Relaxed crystal structures

Ba3NiO4 (R-3c), relaxed in r2SCAN:
{"group": "R-3c", "cell": {"a": 7.825, "c": 16.684}, "sites": [["Ba", "18e", 0.416, 0, 0.25], ["Ni", "6a", 0, 0, 0.25], ["O", "6b", 0, 0, 0], ["O", "18e", 0.768, 0, 0.25]]}

Rb2Mn3Te4 (Ibam), relaxed in r2SCAN:
{"group": "Ibam", "cell": {"a": 6.376, "b": 12.642, "c": 15.165}, "sites": [["Rb", "8j", 0.2397, 0.3753, 0], ["Mn", "4a", 0, 0, 0.25], ["Mn", "8g", 0, 0.2558, 0.25], ["Te", "16k", 0.2367, 0.1288, 0.1448]]}

CoPt3O6 (Cmmm), relaxed in r2SCAN:
{"group": "Cmmm", "cell": {"a": 7.051, "b": 9.917, "c": 3.187}, "sites": [["Co", "2a", 0, 0, 0], ["Pt", "2b", 0.5, 0, 0], ["Pt", "4f", 0.25, 0.25, 0.5], ["O", "4j", 0, 0.147, 0.5], ["O", "8p", 0.2142, 0.3728, 0]]}

CdPt3O6 (Cmmm), relaxed in r2SCAN:
{"group": "Cmmm", "cell": {"a": 7.224, "b": 10.195, "c": 3.188}, "sites": [["Cd", "2a", 0, 0, 0], ["Pt", "2b", 0.5, 0, 0], ["Pt", "4f", 0.25, 0.25, 0.5], ["O", "4j", 0, 0.1624, 0.5], ["O", "8p", 0.2061, 0.3705, 0]]}
